Relaxed structures from a DFT study of Mo(NH3)I adsorbed on Mo/N-terminated β-Mo2N(001)

They can include metastable forms and reference structures, such as a clean host or a free molecule. Learned potentials proposed many of the starting structures, and made any amorphous part.

A slab (H3IMo73N37), relaxed in rev-vdW-DF2 with the first 72 atoms held:
114
Lattice="12.0037 0 0 -3.0009 9.0027 0 0 0 27.5" pbc="T T F"
Mo 1.511 1.5 6
Mo 7.512 1.5 6
Mo -1.49 4.501 6
Mo 4.511 4.501 6
Mo 1.51 7.502 6
Mo 7.512 7.502 6
N 0.01 0 6.094
N 6.012 0 6.094
N 3.011 3.001 6.094
N 9.013 3.001 6.094
N 0.01 6.002 6.094
N 6.012 6.002 6.094
Mo 4.511 1.5 6.189
Mo 10.513 1.5 6.189
Mo 1.511 4.501 6.189
Mo 7.512 4.501 6.189
Mo -1.49 7.502 6.189
Mo 4.511 7.502 6.189
Mo 3.011 0 7.997
Mo 9.013 0 7.997
Mo 0.01 3.001 7.997
Mo 6.012 3.001 7.997
Mo 3.011 6.002 7.997
Mo 9.013 6.002 7.997
N 1.511 1.5 8.091
N 7.512 1.5 8.091
N -1.49 4.501 8.091
N 4.511 4.501 8.091
N 1.51 7.502 8.091
N 7.512 7.502 8.091
Mo 0.01 0 8.185
Mo 6.012 0 8.185
Mo 3.011 3.001 8.185
Mo 9.013 3.001 8.185
Mo 0.01 6.002 8.185
Mo 6.012 6.002 8.185
Mo 4.511 1.5 9.993
Mo 10.513 1.5 9.993
Mo 1.511 4.501 9.993
Mo 7.512 4.501 9.993
Mo -1.49 7.502 9.993
Mo 4.511 7.502 9.993
N 3.011 0 10.088
N 9.013 0 10.088
N 0.01 3.001 10.088
N 6.012 3.001 10.088
N 3.011 6.002 10.088
N 9.013 6.002 10.088
Mo 1.511 1.5 10.182
Mo 7.512 1.5 10.182
Mo -1.49 4.501 10.182
Mo 4.511 4.501 10.182
Mo 1.51 7.502 10.182
Mo 7.512 7.502 10.182
Mo 0.01 0 11.99
Mo 6.012 0 11.99
Mo 3.011 3.001 11.99
Mo 9.013 3.001 11.99
Mo 0.01 6.002 11.99
Mo 6.012 6.002 11.99
N 4.511 1.5 12.084
N 10.513 1.5 12.084
N 1.511 4.501 12.084
N 7.512 4.501 12.084
N -1.49 7.502 12.084
N 4.511 7.502 12.084
Mo 3.011 0 12.178
Mo 9.013 0 12.178
Mo 0.01 3.001 12.178
Mo 6.012 3.001 12.178
Mo 3.011 6.002 12.178
Mo 9.013 6.002 12.178
N 3.024 2.984 14.049
N 0 0.001 14.057
Mo 1.486 1.503 14.126
N 8.994 3.02 14.051
Mo -1.487 4.52 14.144
N 0.013 5.998 14.058
N 6.011 5.999 14.053
Mo 1.531 7.469 14.113
Mo 7.518 7.513 14.14
N 3.016 8.998 14.052
Mo 4.568 1.547 14.238
Mo 7.497 1.511 14.161
Mo 10.503 1.524 14.243
Mo 1.52 4.485 14.24
Mo 4.526 4.492 14.161
Mo 7.473 4.472 14.256
Mo -1.509 7.487 14.262
Mo 4.509 7.493 14.256
Mo 0.007 3.002 15.981
Mo 3.014 3.045 16.044
Mo 5.994 2.982 15.989
Mo 9.037 2.965 16.043
Mo 3.008 5.994 15.988
Mo 5.983 6.008 16.05
Mo 5.997 9 15.98
Mo 6.054 0.013 16.052
Mo -0.035 6.034 16.101
Mo 8.976 5.979 16.056
Mo -2.935 8.971 16.11
Mo 0.018 8.985 16.077
N 1.596 7.493 16.244
N 7.514 1.524 16.346
N 1.517 1.588 16.261
N -1.483 4.457 16.262
N 4.531 4.495 16.346
N 7.448 7.536 16.251
Mo -1.369 7.67 17.62
I 8.821 5.803 18.891
H 2.038 0.406 19.719
N -0.792 8.399 19.674
H 0.213 8.257 19.814
H -1.298 7.947 20.443

A slab (H3IMo73N37), relaxed in rev-vdW-DF2 with the first 72 atoms held:
114
Lattice="12.0037 0 0 -3.0009 9.0027 0 0 0 27.5" pbc="T T F"
Mo 1.511 1.5 6
Mo 7.512 1.5 6
Mo -1.49 4.501 6
Mo 4.511 4.501 6
Mo 1.51 7.502 6
Mo 7.512 7.502 6
N 0.01 0 6.094
N 6.012 0 6.094
N 3.011 3.001 6.094
N 9.013 3.001 6.094
N 0.01 6.002 6.094
N 6.012 6.002 6.094
Mo 4.511 1.5 6.189
Mo 10.513 1.5 6.189
Mo 1.511 4.501 6.189
Mo 7.512 4.501 6.189
Mo -1.49 7.502 6.189
Mo 4.511 7.502 6.189
Mo 3.011 0 7.997
Mo 9.013 0 7.997
Mo 0.01 3.001 7.997
Mo 6.012 3.001 7.997
Mo 3.011 6.002 7.997
Mo 9.013 6.002 7.997
N 1.511 1.5 8.091
N 7.512 1.5 8.091
N -1.49 4.501 8.091
N 4.511 4.501 8.091
N 1.51 7.502 8.091
N 7.512 7.502 8.091
Mo 0.01 0 8.185
Mo 6.012 0 8.185
Mo 3.011 3.001 8.185
Mo 9.013 3.001 8.185
Mo 0.01 6.002 8.185
Mo 6.012 6.002 8.185
Mo 4.511 1.5 9.993
Mo 10.513 1.5 9.993
Mo 1.511 4.501 9.993
Mo 7.512 4.501 9.993
Mo -1.49 7.502 9.993
Mo 4.511 7.502 9.993
N 3.011 0 10.088
N 9.013 0 10.088
N 0.01 3.001 10.088
N 6.012 3.001 10.088
N 3.011 6.002 10.088
N 9.013 6.002 10.088
Mo 1.511 1.5 10.182
Mo 7.512 1.5 10.182
Mo -1.49 4.501 10.182
Mo 4.511 4.501 10.182
Mo 1.51 7.502 10.182
Mo 7.512 7.502 10.182
Mo 0.01 0 11.99
Mo 6.012 0 11.99
Mo 3.011 3.001 11.99
Mo 9.013 3.001 11.99
Mo 0.01 6.002 11.99
Mo 6.012 6.002 11.99
N 4.511 1.5 12.084
N 10.513 1.5 12.084
N 1.511 4.501 12.084
N 7.512 4.501 12.084
N -1.49 7.502 12.084
N 4.511 7.502 12.084
Mo 3.011 0 12.178
Mo 9.013 0 12.178
Mo 0.01 3.001 12.178
Mo 6.012 3.001 12.178
Mo 3.011 6.002 12.178
Mo 9.013 6.002 12.178
N 3.024 2.984 14.049
N -0.001 0.001 14.057
Mo 1.486 1.503 14.126
N 8.994 3.02 14.051
Mo -1.487 4.521 14.145
N 0.013 5.998 14.058
N 6.011 5.999 14.053
Mo 1.531 7.469 14.112
Mo 7.518 7.513 14.14
N 3.016 8.998 14.052
Mo 4.568 1.547 14.238
Mo 7.497 1.511 14.161
Mo 10.503 1.524 14.243
Mo 1.52 4.484 14.24
Mo 4.526 4.492 14.161
Mo 7.473 4.472 14.256
Mo -1.509 7.487 14.262
Mo 4.509 7.493 14.256
Mo 0.007 3.001 15.981
Mo 3.014 3.044 16.044
Mo 5.994 2.982 15.989
Mo 9.037 2.966 16.043
Mo 3.008 5.993 15.987
Mo 5.983 6.008 16.05
Mo 5.997 9 15.98
Mo 6.055 0.013 16.052
Mo -0.036 6.034 16.101
Mo 8.975 5.979 16.056
Mo -2.936 8.972 16.109
Mo 0.019 8.985 16.077
N 1.597 7.492 16.243
N 7.514 1.524 16.346
N 1.517 1.587 16.261
N -1.483 4.457 16.263
N 4.531 4.495 16.346
N 7.448 7.536 16.251
Mo -1.366 7.669 17.62
I 8.821 5.803 18.891
H 2.242 0.398 19.681
N -0.777 8.377 19.678
H 0.174 8.056 19.886
H -1.398 8.055 20.427

A slab (H3IMo73N37), relaxed in rev-vdW-DF2 with the first 72 atoms held:
114
Lattice="12.0037 0 0 -3.0009 9.0027 0 0 0 27.5" pbc="T T F"
Mo 1.511 1.5 6
Mo 7.512 1.5 6
Mo -1.49 4.501 6
Mo 4.511 4.501 6
Mo 1.51 7.502 6
Mo 7.512 7.502 6
N 0.01 0 6.094
N 6.012 0 6.094
N 3.011 3.001 6.094
N 9.013 3.001 6.094
N 0.01 6.002 6.094
N 6.012 6.002 6.094
Mo 4.511 1.5 6.189
Mo 10.513 1.5 6.189
Mo 1.511 4.501 6.189
Mo 7.512 4.501 6.189
Mo -1.49 7.502 6.189
Mo 4.511 7.502 6.189
Mo 3.011 0 7.997
Mo 9.013 0 7.997
Mo 0.01 3.001 7.997
Mo 6.012 3.001 7.997
Mo 3.011 6.002 7.997
Mo 9.013 6.002 7.997
N 1.511 1.5 8.091
N 7.512 1.5 8.091
N -1.49 4.501 8.091
N 4.511 4.501 8.091
N 1.51 7.502 8.091
N 7.512 7.502 8.091
Mo 0.01 0 8.185
Mo 6.012 0 8.185
Mo 3.011 3.001 8.185
Mo 9.013 3.001 8.185
Mo 0.01 6.002 8.185
Mo 6.012 6.002 8.185
Mo 4.511 1.5 9.993
Mo 10.513 1.5 9.993
Mo 1.511 4.501 9.993
Mo 7.512 4.501 9.993
Mo -1.49 7.502 9.993
Mo 4.511 7.502 9.993
N 3.011 0 10.088
N 9.013 0 10.088
N 0.01 3.001 10.088
N 6.012 3.001 10.088
N 3.011 6.002 10.088
N 9.013 6.002 10.088
Mo 1.511 1.5 10.182
Mo 7.512 1.5 10.182
Mo -1.49 4.501 10.182
Mo 4.511 4.501 10.182
Mo 1.51 7.502 10.182
Mo 7.512 7.502 10.182
Mo 0.01 0 11.99
Mo 6.012 0 11.99
Mo 3.011 3.001 11.99
Mo 9.013 3.001 11.99
Mo 0.01 6.002 11.99
Mo 6.012 6.002 11.99
N 4.511 1.5 12.084
N 10.513 1.5 12.084
N 1.511 4.501 12.084
N 7.512 4.501 12.084
N -1.49 7.502 12.084
N 4.511 7.502 12.084
Mo 3.011 0 12.178
Mo 9.013 0 12.178
Mo 0.01 3.001 12.178
Mo 6.012 3.001 12.178
Mo 3.011 6.002 12.178
Mo 9.013 6.002 12.178
N 9 3.018 14.049
N 0.007 0.004 14.058
N 6.013 0.003 14.053
Mo 1.507 1.481 14.145
N 3.029 2.982 14.051
Mo -1.466 4.499 14.126
N 0.02 6.001 14.056
N 6.007 6.006 14.052
Mo 1.505 7.491 14.139
Mo 7.492 7.535 14.113
Mo 7.498 1.51 14.161
Mo 10.504 1.517 14.24
Mo 1.521 4.478 14.243
Mo 4.526 4.49 14.161
Mo 7.456 4.455 14.238
Mo 4.55 1.53 14.256
Mo -1.472 7.517 14.262
Mo 4.514 7.511 14.256
Mo 9.016 0.008 15.988
Mo 0.013 3 15.981
Mo 2.986 3.036 16.043
Mo 6.03 3.02 15.989
Mo 9.01 2.957 16.044
Mo 3.026 6.005 15.981
Mo 3.039 8.997 16.05
Mo 3.048 0.023 16.056
Mo -0.047 6.033 16.11
Mo 5.969 5.989 16.052
Mo 9.005 6.019 16.078
Mo -2.946 8.972 16.101
N 7.427 7.512 16.244
N 1.504 1.545 16.263
N 7.492 1.506 16.346
N 10.507 4.414 16.26
N 4.51 4.478 16.346
N 1.574 7.468 16.25
Mo -1.613 7.335 17.621
I 3.209 0.196 18.89
N -2.181 6.607 19.677
H -1.839 5.646 19.784
H 8.802 6.575 19.756
H -1.806 7.17 20.447

A slab (H3IMo73N37), relaxed in rev-vdW-DF2 with the first 72 atoms held:
114
Lattice="12.0037 0 0 -3.0009 9.0027 0 0 0 27.5" pbc="T T F"
Mo 1.511 1.5 6
Mo 7.512 1.5 6
Mo -1.49 4.501 6
Mo 4.511 4.501 6
Mo 1.51 7.502 6
Mo 7.512 7.502 6
N 0.01 0 6.094
N 6.012 0 6.094
N 3.011 3.001 6.094
N 9.013 3.001 6.094
N 0.01 6.002 6.094
N 6.012 6.002 6.094
Mo 4.511 1.5 6.189
Mo 10.513 1.5 6.189
Mo 1.511 4.501 6.189
Mo 7.512 4.501 6.189
Mo -1.49 7.502 6.189
Mo 4.511 7.502 6.189
Mo 3.011 0 7.997
Mo 9.013 0 7.997
Mo 0.01 3.001 7.997
Mo 6.012 3.001 7.997
Mo 3.011 6.002 7.997
Mo 9.013 6.002 7.997
N 1.511 1.5 8.091
N 7.512 1.5 8.091
N -1.49 4.501 8.091
N 4.511 4.501 8.091
N 1.51 7.502 8.091
N 7.512 7.502 8.091
Mo 0.01 0 8.185
Mo 6.012 0 8.185
Mo 3.011 3.001 8.185
Mo 9.013 3.001 8.185
Mo 0.01 6.002 8.185
Mo 6.012 6.002 8.185
Mo 4.511 1.5 9.993
Mo 10.513 1.5 9.993
Mo 1.511 4.501 9.993
Mo 7.512 4.501 9.993
Mo -1.49 7.502 9.993
Mo 4.511 7.502 9.993
N 3.011 0 10.088
N 9.013 0 10.088
N 0.01 3.001 10.088
N 6.012 3.001 10.088
N 3.011 6.002 10.088
N 9.013 6.002 10.088
Mo 1.511 1.5 10.182
Mo 7.512 1.5 10.182
Mo -1.49 4.501 10.182
Mo 4.511 4.501 10.182
Mo 1.51 7.502 10.182
Mo 7.512 7.502 10.182
Mo 0.01 0 11.99
Mo 6.012 0 11.99
Mo 3.011 3.001 11.99
Mo 9.013 3.001 11.99
Mo 0.01 6.002 11.99
Mo 6.012 6.002 11.99
N 4.511 1.5 12.084
N 10.513 1.5 12.084
N 1.511 4.501 12.084
N 7.512 4.501 12.084
N -1.49 7.502 12.084
N 4.511 7.502 12.084
Mo 3.011 0 12.178
Mo 9.013 0 12.178
Mo 0.01 3.001 12.178
Mo 6.012 3.001 12.178
Mo 3.011 6.002 12.178
Mo 9.013 6.002 12.178
N 9.013 3.007 14.035
N 0.019 6.002 14.045
Mo 1.5 1.51 14.101
N 3.012 2.987 14.069
Mo 10.431 4.573 14.06
N 6.004 5.991 14.062
Mo 7.494 7.511 14.148
N -2.991 8.998 14.063
N 3.025 8.992 14.063
Mo 7.53 1.494 14.15
Mo 1.569 4.532 14.24
Mo 4.492 4.494 14.172
Mo 1.56 7.453 14.159
Mo 4.532 1.508 14.257
Mo 10.477 1.454 14.251
Mo 7.53 4.51 14.269
Mo -1.518 7.486 14.258
Mo 4.514 7.49 14.27
Mo 0.11 8.928 15.947
Mo 9.067 0.052 16.031
Mo 5.986 2.992 15.982
Mo -0.045 3.097 16.017
Mo 0.017 6.032 16.039
Mo 3.04 5.965 16.005
Mo 9.032 6.042 15.997
Mo 9.019 2.945 16.079
Mo 3.05 3.024 16.107
Mo 6.022 5.963 16.054
Mo 2.975 8.982 16.055
Mo 8.979 8.988 16.105
N 1.704 1.307 16.212
N 10.46 4.559 16.246
N 7.452 1.494 16.263
N 7.492 7.479 16.322
N 4.541 4.499 16.397
N 1.581 7.409 16.369
Mo 0.731 2.046 17.817
I 9.861 1.483 18.522
H 1.029 4.333 19.235
N 0.697 3.443 19.627
H -0.236 3.606 20.021
H 1.326 3.191 20.394

A slab (H3IMo73N37), relaxed in rev-vdW-DF2 with the first 72 atoms held:
114
Lattice="12.0037 0 0 -3.0009 9.0027 0 0 0 27.5" pbc="T T F"
Mo 1.511 1.5 6
Mo 7.512 1.5 6
Mo -1.49 4.501 6
Mo 4.511 4.501 6
Mo 1.51 7.502 6
Mo 7.512 7.502 6
N 0.01 0 6.094
N 6.012 0 6.094
N 3.011 3.001 6.094
N 9.013 3.001 6.094
N 0.01 6.002 6.094
N 6.012 6.002 6.094
Mo 4.511 1.5 6.189
Mo 10.513 1.5 6.189
Mo 1.511 4.501 6.189
Mo 7.512 4.501 6.189
Mo -1.49 7.502 6.189
Mo 4.511 7.502 6.189
Mo 3.011 0 7.997
Mo 9.013 0 7.997
Mo 0.01 3.001 7.997
Mo 6.012 3.001 7.997
Mo 3.011 6.002 7.997
Mo 9.013 6.002 7.997
N 1.511 1.5 8.091
N 7.512 1.5 8.091
N -1.49 4.501 8.091
N 4.511 4.501 8.091
N 1.51 7.502 8.091
N 7.512 7.502 8.091
Mo 0.01 0 8.185
Mo 6.012 0 8.185
Mo 3.011 3.001 8.185
Mo 9.013 3.001 8.185
Mo 0.01 6.002 8.185
Mo 6.012 6.002 8.185
Mo 4.511 1.5 9.993
Mo 10.513 1.5 9.993
Mo 1.511 4.501 9.993
Mo 7.512 4.501 9.993
Mo -1.49 7.502 9.993
Mo 4.511 7.502 9.993
N 3.011 0 10.088
N 9.013 0 10.088
N 0.01 3.001 10.088
N 6.012 3.001 10.088
N 3.011 6.002 10.088
N 9.013 6.002 10.088
Mo 1.511 1.5 10.182
Mo 7.512 1.5 10.182
Mo -1.49 4.501 10.182
Mo 4.511 4.501 10.182
Mo 1.51 7.502 10.182
Mo 7.512 7.502 10.182
Mo 0.01 0 11.99
Mo 6.012 0 11.99
Mo 3.011 3.001 11.99
Mo 9.013 3.001 11.99
Mo 0.01 6.002 11.99
Mo 6.012 6.002 11.99
N 4.511 1.5 12.084
N 10.513 1.5 12.084
N 1.511 4.501 12.084
N 7.512 4.501 12.084
N -1.49 7.502 12.084
N 4.511 7.502 12.084
Mo 3.011 0 12.178
Mo 9.013 0 12.178
Mo 0.01 3.001 12.178
Mo 6.012 3.001 12.178
Mo 3.011 6.002 12.178
Mo 9.013 6.002 12.178
N -0.003 0.019 14.047
N 0.002 6.001 14.037
Mo 1.548 1.487 14.113
N 3.013 3.009 14.052
N 9.007 2.999 14.052
Mo -1.51 4.532 14.062
N 6.015 6.002 14.063
N 3.023 8.982 14.058
Mo 10.444 1.439 14.232
Mo 4.512 1.465 14.242
Mo 7.531 1.484 14.169
Mo 4.491 4.495 14.158
Mo -1.511 7.527 14.241
Mo 1.505 7.463 14.153
Mo 7.498 7.511 14.169
Mo 1.544 4.543 14.283
Mo 7.531 4.521 14.258
Mo 4.529 7.51 14.262
Mo 3.019 0.012 15.978
Mo 9.019 0.007 15.995
Mo 6.033 3.002 15.977
Mo 9.01 5.998 15.975
Mo 8.986 8.969 16.04
Mo 6 0.043 16.05
Mo 0.041 3.042 16.125
Mo 3.061 3.035 16.109
Mo 8.963 2.975 16.052
Mo 3.009 5.982 16.073
Mo 6.029 5.99 16.057
Mo 0.043 6.061 16.108
N 1.516 1.407 16.235
N 10.439 4.501 16.16
N 4.58 4.49 16.316
N 1.552 7.55 16.281
N 7.507 1.482 16.359
N 7.487 7.501 16.353
Mo 1.345 4.263 17.608
I -0.323 6.299 18.912
H 1.763 2.321 19.534
N 1.354 3.256 19.631
H 0.397 3.151 19.982
H 1.892 3.769 20.336
